Relaxed surfaces of Cs2Mg3O4 (Ibam)

Miller indices refer to the conventional cell with roughly a = 5.3 Å, b = 10.5 Å, c = 11.4 Å. A slab's termination, or an adsorbate's site, needn't be the most stable one. Unless it was free, the lattice is the bulk crystal's, which may come from another functional.

A (011) slab (8 Cs, 12 Mg and 16 O atoms), relaxed in r2SCAN:
36
Lattice="5.2767 0 0 2.6384 7.8737 0 0 0 31.1761" pbc="T T F"
Cs 3.796 2.368 8.378
O 4.248 4.998 8.572
Mg 5.908 5.574 9.125
O 7.027 7.041 9.598
Mg 3.048 5.6 9.911
O 1.574 4.187 10.283
Cs 1.263 0.842 10.72
Mg 5.336 4.131 11.568
O 3.896 5.441 11.669
O 4.216 2.538 11.956
Mg 2.714 3.819 12
Cs 6.556 7.183 12.652
O 6.456 3.948 13.189
Mg 5.295 2.405 13.662
O 1.096 0.812 14.145
Cs 3.948 5.649 14.686
Mg 2.641 1.141 15.324
O 4.187 2.354 15.303
Mg 5.275 0.734 15.852
O 6.366 7.394 15.873
Cs 6.605 4.099 16.49
O 1.542 1.062 17.031
Mg 5.259 7.343 17.514
O 4.097 5.8 17.987
Cs 3.997 2.565 18.524
Mg 2.562 5.929 19.176
O 6.338 7.21 19.22
O 6.658 4.307 19.507
Mg 5.218 5.618 19.608
Cs 1.375 1.032 20.456
O 3.703 5.561 20.893
Mg 2.228 4.148 21.265
O 3.526 2.707 21.578
Mg 4.646 4.174 22.051
O 6.306 4.75 22.604
Cs 6.758 7.38 22.798
